Relaxed crystal structures

IrGaSi (F-43m), relaxed in PBE:
{"group": "F-43m", "cell": {"a": 5.831}, "sites": [["Ir", "4a", 0, 0, 0], ["Si", "4c", 0.25, 0.25, 0.25], ["Ga", "4d", 0.75, 0.75, 0.75]]}

PtGaAl (P42/mmc), relaxed in r2SCAN:
{"group": "P4_2/mmc", "cell": {"a": 4.165, "c": 5.966}, "sites": [["Pt", "2c", 0, 0.5, 0], ["Al", "2e", 0, 0, 0.25], ["Ga", "2f", 0.5, 0.5, 0.25]]}

NiGaSi (F-43m), relaxed in PBE:
{"group": "F-43m", "cell": {"a": 5.56}, "sites": [["Ni", "4a", 0, 0, 0], ["Si", "4c", 0.25, 0.25, 0.25], ["Ga", "4d", 0.75, 0.75, 0.75]]}
